Relaxed structures: amorphous As40Ge10Te50

A learned potential made each cell by melting and quenching, and DFT then relaxed it at 0 K.

A cell of the glass, with its volume free (As40Ge10Te50), relaxed in r2SCAN+rVV10:
100
Lattice="14.7203 0 0 0 14.7203 0 0 0 14.7203" pbc="T T T"
As 14.07 0.595 0.221
As 8.339 14.253 0.435
Ge 11.434 1.169 0.556
Te 14.253 12.925 1.249
Te 8.296 8.285 1.264
Te 0.312 4.303 1.643
Ge 9.355 5.955 1.654
Te 11.871 6.603 1.757
Te 3.127 1.257 1.88
Ge 0.59 1.755 2.04
As 12.432 4.07 2.037
As 7.351 3.02 2.246
Te 3.082 8.125 2.17
Te 9.326 1.165 2.425
Te 14.243 9.769 2.37
Ge 4.122 12.088 2.557
Te 10.237 12.322 2.732
Te 6.748 12.388 2.776
Te 4.365 4.625 2.892
As 5.252 7.08 3.331
Ge 12.606 13.255 3.261
As 8.165 4.948 3.614
As 12.398 0.928 3.821
As 3.062 10.18 3.771
As 5.934 1.665 3.856
Te 3.09 14.078 3.927
As 10.846 9.949 3.962
Te 8.567 8.669 4.128
Te 13.641 7.672 4.237
As 0.064 1.235 4.39
As 5.286 9.754 4.733
Te 10.143 4.016 5.028
As 5.399 3.734 5.131
Te 14.113 3.645 5.225
As 1.661 5.014 5.293
Te 13.77 11.987 5.251
As 7.249 12.721 5.366
Te 7.548 0.635 5.68
Te 4.757 7.445 5.909
Te 0.756 8.629 6.189
Te 11.512 0.73 6.278
Te 4.816 11.927 6.264
Te 10.819 10.746 6.446
Te 3.179 3.292 6.558
Ge 13.426 13.872 7.075
Te 9.382 5.458 7.247
Te 8.582 9.352 7.264
As 13.264 5.723 7.376
As 0.974 6.302 7.367
Te 0.973 0.337 7.488
Te 4.523 14.273 8.328
Te 6.227 2.172 8.478
Te 12.508 8.062 8.481
As 1.78 11.479 8.5
Te 8.81 13.629 8.559
As 13.626 3.664 8.769
Ge 8.493 3.606 8.901
Te 6.197 10.436 9.305
Te 12.561 12.868 9.284
Ge 6.541 13.109 9.508
Te 2.533 9.167 9.661
As 14.361 10.934 9.679
Te 10.303 1.876 9.761
As 1.577 0.275 10.036
Te 1.219 4.029 10.032
As 7.161 7.045 9.975
Te 4.699 6.053 10.071
As 10.465 7.773 10.178
As 10.193 10.257 10.173
As 2.62 12.794 10.423
Te 11.906 3.989 10.709
As 5.229 2.118 10.949
As 8.307 5.031 10.91
Te 14.017 7.226 11.208
As 4.256 10.431 11.218
Ge 7.991 10.23 11.295
Ge 6.032 4.361 11.542
As 14.406 14.208 11.5
As 0.594 11.932 11.756
As 5.877 13.43 11.831
As 7.165 0.838 11.93
Te 11.665 11.071 12.204
As 11.645 7.088 12.295
As 7.376 8.067 12.282
As 0.268 3.359 12.381
As 5.084 8.753 12.871
As 7.522 11.992 12.992
Te 10.165 0.005 13.291
Te 2.676 3.007 13.423
Te 1.556 14.706 13.411
Te 0.007 5.786 13.505
Te 3.182 5.779 13.881
As 11.648 9.054 13.88
Te 5.869 4.983 14.063
Te 6.392 1.154 14.405
As 11.874 3.477 14.425
Te 9.375 4.201 14.381
Te 14.256 9.037 14.438
As 5.978 10.538 14.394
Te 3.813 12.009 14.65

A cell of the glass, with its volume free (As40Ge10Te50), relaxed in r2SCAN+rVV10:
100
Lattice="14.6632 0 0 0 14.6632 0 0 0 14.6632" pbc="T T T"
Te 7.393 3.741 0.124
Te 3.779 7.875 0.191
Ge 6.807 10 0.248
As 5.122 11.79 0.162
As 3.973 4.242 0.413
Ge 14.049 13.95 0.367
As 9.443 12.79 0.634
As 4.191 1.729 0.679
Te -0.001 8.675 0.727
As 0.707 1.306 0.811
Te 10.437 4.333 1.365
As 6.089 7.955 1.423
As 8.965 10.451 1.372
Te 1.538 10.846 1.458
As 11.095 0.928 2.145
Ge 5.632 13.004 2.285
Te 7.146 0.498 2.394
Te 2.214 4.624 2.375
Te 14.034 12.315 2.391
As 2.802 1.541 2.743
Te 12.777 5.251 2.72
As 10.691 13.233 2.754
Te 3.279 13.611 3.241
Te 9.094 7.101 3.482
Te 5.179 9.265 3.516
Te 13.263 1.17 3.598
As 6.783 11.382 3.824
Te 6.495 4.611 3.874
Te 12.789 9.394 4.144
As 8.657 13.815 4.087
Ge 11.575 7.061 4.276
Te 4.118 3.278 4.523
Te 2.431 7.369 4.456
Te 9.914 3.197 4.72
Ge 12.6 3.419 4.954
Te 0.399 5.479 5.124
As 7.873 7.869 5.729
As 9.539 0.825 5.77
Te 1.063 11.194 5.935
Te 9.433 10.692 5.981
As 0.944 1.878 6.138
Te 5.5 12.081 6.051
As 6.362 5.866 6.188
As 14.234 8.995 6.292
Te 7.023 1.255 6.442
Te 11.935 6.406 6.774
Te 3.605 8.056 6.841
Te 3.012 0.435 6.915
Te 14.036 14.615 6.991
Te 11.525 12.057 7.164
Ge 9.437 6.888 7.417
As 2.969 10.542 7.564
Ge 7.36 11.008 7.628
Te 8.059 4.731 7.863
As 12.657 9.882 8.075
Te 1.133 5.452 8.245
Ge 0.359 2.958 8.324
Te 12.443 2.279 8.407
Te 6.643 8.652 8.577
As 1.398 14.152 8.823
As 7.184 0.987 9.068
As 9.001 13.96 9.128
Te 4.747 3.085 9.308
Te 9.348 8.48 9.505
Te 1.467 9.206 9.476
As 4.715 5.689 9.58
As 14.194 11.127 9.593
Te 4.989 14.251 9.578
As 8.061 11.844 9.84
Te 11.613 4.563 9.965
Te 12.507 7.766 10.211
Te 1.269 1.588 10.351
Te 2.338 5.796 10.796
As 5.83 12.128 10.934
As 8.677 3.306 11.137
Te 13.246 13.978 11.34
As 8.041 5.669 11.381
As 13.001 10.03 11.506
Te 9.605 14.608 11.61
As 11.096 12.408 11.701
As 5.646 5.461 11.844
As 4.997 3.043 11.964
Te 2.439 10.018 12.016
As 10.879 3.45 12.251
Te 14.046 6.443 12.26
Ge 4.539 7.947 12.284
Te 6.883 9.29 12.414
As 7.188 2.157 12.727
Ge 0.125 8.88 12.844
Te 2.518 13.584 12.799
As 0.105 12.645 13.062
Te 6.707 13.164 13.209
As 2.361 1.448 13.654
As 10.788 5.522 13.713
As 8.391 6.007 13.774
Te 13.506 2.55 14.089
As 11.474 11.913 14.127
Te 1.469 4.702 14.233
Te 10.579 9.419 14.194
As 11.936 0.438 14.533

A cell of the glass, with its volume free (As40Ge10Te50), relaxed in r2SCAN+rVV10:
100
Lattice="14.7105 0 0 0 14.7105 0 0 0 14.7105" pbc="T T T"
As 2.501 8.366 0.229
As 1.14 11.797 0.47
Te 12.746 0.578 0.596
Te 10.151 3.701 0.581
Te 14.627 8.198 0.635
Ge 3.218 0.16 0.684
As 5.838 9.206 0.94
As 4.579 3.611 0.965
Ge 8.173 10.014 1.004
As 13.639 4.438 1.272
As 6.839 4.651 1.36
Te 1.431 5.294 1.532
Te 4.093 12.755 1.969
Te 9.331 7.912 2.15
Te 9.752 1.396 2.158
As 2.142 1.758 2.273
Te 7.926 12.27 2.335
Te 10.586 12.647 2.783
Te 5.545 6.251 3.069
As 6.008 0.623 3.247
As 13.1 0.716 3.193
As 5.558 10.181 3.222
Ge 13.43 3.17 3.397
Te 14.142 11.417 3.428
As 7.785 2.333 3.721
Te 0.829 14.664 3.657
Te 3.141 9.447 3.942
Te 4.08 2.262 4.011
Te 12.277 9.455 4.028
Te 11.141 3.9 4.393
Te 7.28 8.725 4.598
As 12.161 6.271 4.683
As 2.806 6.957 4.797
As 0.457 7.801 4.821
As 10.894 11.442 5.132
Te 0.545 3.829 5.174
As 6.208 13.849 5.258
Te 3.627 13.411 5.432
Te 6.136 4.947 5.514
Te 8.797 1.366 5.954
Te 8.546 10.8 6.032
Te 0.108 11.888 6.083
As 14.124 5.981 6.215
Te 10.429 7.278 6.373
Ge 0.617 9.388 6.746
As 6.338 1.028 6.811
As 3.231 6.897 7.234
As 5.732 6.963 7.194
Te 11.202 13.766 7.518
As 2.962 9.338 7.555
Te 9.858 4.861 7.725
Te 2.127 1.847 7.857
As 3.386 12.642 7.895
As 14.485 0.668 8
Te 12.948 2.792 8.248
As 11.775 9.833 8.177
As 13.779 8.393 8.408
Te 5.817 12.059 8.56
As 6.946 14.429 8.825
Te 12.908 12.093 9.039
Ge 11.257 1.101 9.234
As 8.645 8.499 9.248
Te 5.992 5.329 9.268
As 2.977 14.644 9.403
Ge 8.505 6.063 9.619
Te 8.979 2.277 9.707
Te 0.924 5.736 9.813
Te 2.477 9.74 10.102
Te 9.199 12.189 10.232
Te 5.168 0.975 10.291
As 10.812 9.127 10.424
As 14.596 9.355 10.539
Te 0.099 14.653 10.631
As 0.531 3.299 10.8
Te 11.968 6.758 10.801
Te 6.678 8.856 10.983
Te 12.137 0.204 11.621
As 14.533 7.14 11.741
Ge 11.545 12.195 11.712
As 9.292 5.193 11.803
Ge 7.762 10.991 12.069
Te 8.81 0.662 12.16
Te 2.617 2.823 12.364
As 7.138 4.076 12.423
Te 13.271 3.752 12.555
Te 2.926 7.072 12.658
Te 5.844 12.599 12.802
As 8.774 7.194 13.203
As 2.527 10.463 13.642
Te 1.528 13.932 13.63
As 9.528 10.442 13.693
As 8.185 2.472 13.97
Ge 3.008 4.825 14.027
As 6.654 5.979 13.973
Te 10.035 12.996 14.029
Te 13.698 10.619 14.192
Te 5.28 1.423 14.39
As 14.413 2.538 14.597
Ge 4.683 11.167 14.634
Te 10.955 7.12 14.7

A cell of the glass, with its volume free (As40Ge10Te50), relaxed in r2SCAN+rVV10:
100
Lattice="14.6773 0 0 0 14.6773 0 0 0 14.6773" pbc="T T T"
Te 12.071 5.042 0.034
Te 10.568 9.743 0.034
Te 4.16 4.064 0.365
As 0.432 10.034 0.595
As 7.578 6.566 0.778
As 5.804 12.708 0.925
As 10.713 2.951 0.974
As 5.605 8.051 0.999
Ge 7.428 14.579 1.133
Te 0.464 6.295 1.17
Te 9.787 13.509 1.454
Te 12.634 1.255 1.581
As 8.757 10.992 1.607
Te 13.413 12 1.571
Te 2.722 10.411 1.927
Te 1.321 2.543 2.336
As 3.844 5.906 2.257
As 2.605 12.979 2.315
As 0.014 8.53 2.548
Te 3.949 1.484 2.826
As 8.957 6.482 2.795
As 12.226 8.227 2.935
Te 6.178 9.74 2.915
Te 13.154 5.154 3.337
Ge 0.303 12.947 3.426
As 11.436 10.587 3.497
Te 6.887 0.868 3.561
Te 7.901 4.199 3.602
As 2.288 4.501 3.762
As 12.518 1.905 4.098
Ge 5.523 5.171 4.082
Ge 7.693 8.058 4.249
As 10.244 1.265 4.759
Te 6.813 13.043 4.801
Ge 13.892 0.009 4.953
Te 0.481 10.945 5.112
As 4.051 3.489 5.22
As 0.253 4.936 5.222
Te 3.752 7.775 5.185
Te 3.326 14.46 5.204
Te 9.467 9.63 5.307
As 12.528 7.961 5.409
As 12.607 10.461 5.719
As 6.13 6.85 5.829
As 10.518 13.696 5.805
Te 0.416 7.427 5.957
Te 1.246 1.254 6.151
Te 10.994 4.901 6.577
Te 3.564 10.196 6.595
As 10.398 2.388 6.948
As 6.137 10.548 6.934
As 12.657 13.966 6.998
Te 6.466 1.905 7.238
Ge 7.096 13.994 7.256
Te 3.342 4.859 7.452
As 8.604 5.614 7.465
As 12.69 1.72 7.642
As 9.43 14.076 8.045
Te 1.253 12.405 8.225
As 5.614 12.432 8.489
As 0.058 10.033 8.559
As 3.176 2.501 8.685
Te 9.212 7.874 8.719
Te 6.278 8.614 8.714
Te 9.496 11.556 8.762
Te 0.036 5.059 8.898
Te 12.261 7.685 9.088
As 0.905 2.721 9.736
As 7.071 2.287 9.764
Te 8.254 4.591 9.865
Te 1.869 8.712 9.975
As 13.178 11.288 10.006
Te 11.696 1.901 10.076
As 7.25 11.553 10.134
Te 4.262 5.869 10.756
Te 4.582 3.087 10.868
As 11.718 9.479 10.899
Te 1.69 13.066 10.948
As 13.653 0.408 10.98
As 14.009 5.315 11.389
Te 7.62 13.912 11.366
Te 4.932 14.448 11.532
Ge 0.489 7.494 11.85
As 1.167 3.709 11.999
Te 7.494 8.359 11.99
As 14.422 11.662 12.095
Te 4.071 10.678 12.473
Te 10.322 5.766 12.74
Te 12.456 13.412 12.653
Te 13.14 8.707 12.99
Te 14.352 1.823 13.084
Te 5.675 5.699 13.194
Te 9.968 1.772 13.437
Ge 4.29 13.013 13.682
Ge 6.08 9.642 13.782
Te 2.133 7.632 13.895
Ge 9.107 7.724 13.937
As 7.513 11.562 14.246
Te 7.369 2.05 14.273
Te 1.959 13.867 14.53

A cell of the glass, with its volume free (As40Ge10Te50), relaxed in r2SCAN+rVV10:
100
Lattice="14.722 0 0 0 14.722 0 0 0 14.722" pbc="T T T"
Te 7.708 9.212 0.085
Te 13.508 14.71 0.216
As 5.253 10.204 0.524
As 0.133 6.652 0.581
As 13.2 4.802 0.834
Te 8.293 5.985 0.972
Te 3.913 8.058 1.187
Te 2.718 13.914 1.211
As 12.272 11.213 1.295
Te 9.888 1.987 1.49
As 6.175 13.349 1.759
Te 0.307 3.352 2.049
Te 11.555 8.726 1.971
Ge 0.227 13.472 2.033
Te 8.762 12.908 2.057
As 14.682 10.992 2.194
Ge 9.678 4.407 2.428
Ge 8.62 8.191 2.516
As 6.009 0.919 2.713
As 3.521 0.928 3.045
Te 12.005 5.422 3.131
Te 0.46 7.622 3.205
Te 4.69 5.476 3.408
Te 2.711 11.238 3.712
As 11.788 14.386 3.962
Te 5.322 9.301 4.178
Ge 12.979 8.56 4.25
As 6.686 6.923 4.401
As 9.44 10.895 4.401
Te 14.394 14.481 4.468
Te 8.158 4.137 4.585
As 11.629 1.995 4.769
Te 13.447 11.039 4.942
As 2.295 3.201 4.96
Te 6.15 0.142 5.234
As 3.565 14.266 5.163
As 4.662 3.827 5.445
As 2.298 6.886 5.539
Te 9.201 1.761 5.647
Te 7.094 10.901 5.662
Ge 1.253 10.676 5.753
Te 10.446 13 5.83
Te 11.851 7.266 6.196
Te 9.456 8.86 6.186
Te 0.76 4.91 6.307
Te 2.421 1.383 6.818
As 6.425 7.052 6.904
Te 13.029 2.208 7.067
Te 1.104 8.482 7.218
Te 4.199 5.655 7.366
Te 8.385 5.387 7.505
Te 1.46 12.561 7.531
Te 12.621 13.894 8.349
As 5.834 0.007 8.447
As 8.329 14.65 8.443
As 11.167 3.426 8.475
Te 8.454 12.045 8.836
Te 12.809 11.199 9.076
Te 5.612 2.499 9.2
Te 4.791 11.341 9.38
As 10.414 8.228 9.627
As 2.133 11.031 9.56
Te 13.079 4.827 9.674
Te 3.899 8 9.748
As 2.852 14.695 10.027
Te 8.489 6.491 10.122
Ge 10.951 1.763 10.344
Ge 10.629 11.731 10.331
As 5.068 13.714 10.545
As 7.806 2.972 10.642
As 8.751 0.674 10.741
As 1.829 4.62 10.717
As 12.894 0.251 10.781
As 0.561 2.466 10.891
Ge 12.082 6.909 10.911
As 6.085 8.452 11.079
Te 14.387 8.062 11.325
Te 1.582 12.843 11.395
As 3.814 3.456 11.793
Te 10.074 9.672 11.8
As 2.485 1.354 12.038
Te 11.309 13.404 12.203
Te 10.718 3.441 12.361
Te 5.806 6.379 12.712
Te 4.398 9.925 12.704
Te 7.23 12.34 12.825
As 14.086 3.118 13.014
As 0.904 5.122 13.048
As 7.293 3.097 13.148
Te 11.22 6.683 13.39
As 3.484 7.434 13.364
Te 5.365 1.352 13.645
As 9.246 1.672 13.676
As 13.164 10.606 13.741
Ge 13.404 8.139 13.831
Te 3.042 4.205 14.287
Te 0.994 10.703 14.385
Ge 9.219 11.456 14.49
As 7.163 14.354 14.451
As 0.729 1.783 14.645

A cell of the glass, with its volume free (As40Ge10Te50), relaxed in r2SCAN+rVV10:
100
Lattice="14.7833 0 0 0 14.7833 0 0 0 14.7833" pbc="T T T"
As 6.974 7.853 0.039
Te 14.157 4.384 0.122
As 5.312 11.238 0.117
Te 6.446 13.614 0.352
As 2.69 3.026 0.542
Te 0.56 14.762 0.587
As 0.588 10.84 0.706
Te 11.006 12.959 0.68
Ge 10.797 3.774 0.895
Te 5.127 3.776 0.996
Te 8.65 5.21 0.963
As 3.054 0.638 1.08
Te 10.843 8.744 1.326
Te 7.336 10.119 1.344
As 2.373 9.579 1.889
As 3.632 11.742 1.941
Te 10.569 1.507 2.154
Te 12.472 5.191 2.399
As 1.502 3.292 2.699
As 12.577 12.372 2.694
Te 5.67 7.343 3.147
Te 1.891 5.828 3.332
Ge 11.723 10.139 3.419
Te 9.715 6.129 3.507
Ge 4.912 3.628 3.587
Te 7.178 0.643 3.851
Ge 12.167 2.708 3.859
Ge 1.219 9.996 4.027
As 7.294 3.271 4.066
Te 5.107 11.6 4.141
As 3.035 2.103 4.242
Te 13.749 8.669 4.284
Te 14.062 0.932 4.434
Te 8.976 12.398 4.416
Te 1.081 12.609 4.387
As 11.297 13.697 4.373
As 4.181 5.757 4.608
Ge 4.937 9.111 4.89
As 9.762 9.974 5.03
As 14.716 4.018 5.83
Te 2.481 8.559 5.797
As 2.336 3.492 6.253
Te 10.312 6.877 6.389
As 4.682 0.066 6.532
As 7.092 0.579 6.517
Te 11.132 2.923 6.478
Te 12.524 12.653 6.519
Te 6.935 3.226 6.684
As 13.649 2.017 6.866
Te 6.622 9.231 6.941
As 1.671 12.752 6.934
Te 7.639 6.65 7.008
Ge 10.707 10.899 7.184
As 3.591 11.249 7.4
As 1.809 1.569 7.768
Te 0.056 10.855 7.91
Te 10.375 0.655 8.01
Te 14.742 5.592 7.969
As 5.293 12.922 7.996
Te 8.738 12.33 8.378
As 4.146 1.419 8.523
Te 12.037 9.648 9.082
As 4.062 4.91 9.458
Te 11.057 6.987 9.48
Te 3.714 7.514 9.541
Te 13.534 3.634 9.555
Te 2.262 11.03 9.682
As 8.198 10.307 9.826
Ge 1.112 2.545 9.924
As 4.277 14.13 9.899
Te 9.703 3.973 9.966
As 6.395 4.246 10.136
Te 6.749 0.209 10.281
As 9.9 1.421 10.514
Te 11.848 13.234 10.729
Te 5.865 11.014 10.82
As 12.302 1.019 11.001
As 7.571 7.458 10.981
Te 1.06 0.316 11.295
Ge 5.363 8.463 11.357
Te 2.571 4.122 11.459
As 5.823 2.292 11.627
Te 14.598 6.227 11.714
As 6.787 5.474 12.228
Te 11.911 6.895 12.18
Te 14.191 12.42 12.349
Te 1.234 8.587 12.402
As 9.069 4.514 12.504
As 12.983 10.081 12.73
Te 8.908 10.843 12.757
As 8.68 8.235 13.021
Te 7.962 2.248 13.221
As 0.132 1.666 13.436
As 12.445 1.192 13.47
As 12.061 3.675 13.52
Te 2.114 11.552 13.522
Te 4.404 14.755 13.697
Te 4.547 8.081 13.817
Ge 11.123 10.658 14.285
As 14.324 8.863 14.395
